Relaxed crystal structures

NaLaW2O8 (I-4), relaxed in r2SCAN:
{"group": "I-4", "cell": {"a": 5.362, "c": 11.566}, "sites": [["Na", "2b", 0, 0, 0.5], ["La", "2d", 0, 0.5, 0.75], ["W", "2a", 0, 0, 0], ["W", "2c", 0, 0.5, 0.25], ["O", "8g", 0.2344, 0.1451, 0.0868], ["O", "8g", 0.8502, 0.7375, 0.3334]]}

NaLaW2O8 (I4/m), relaxed in r2SCAN:
{"group": "I4/m", "cell": {"a": 5.641, "c": 10.437}, "sites": [["La", "2a", 0, 0, 0], ["Na", "2b", 0, 0, 0.5], ["W", "4d", 0, 0.5, 0.25], ["O", "16i", 0.3197, 0.1661, 0.1406]]}

NaTl3W2O8 (P-3m1), relaxed in r2SCAN:
{"group": "P-3m1", "cell": {"a": 6.105, "c": 7.78}, "sites": [["Tl", "1a", 0, 0, 0], ["Tl", "2d", "1/3", "2/3", 0.3344], ["Na", "1b", 0, 0, 0.5], ["W", "2d", "1/3", "2/3", 0.7865], ["O", "2d", "1/3", "2/3", 0.0151], ["O", "6i", 0.1749, 0.8251, 0.7078]]}
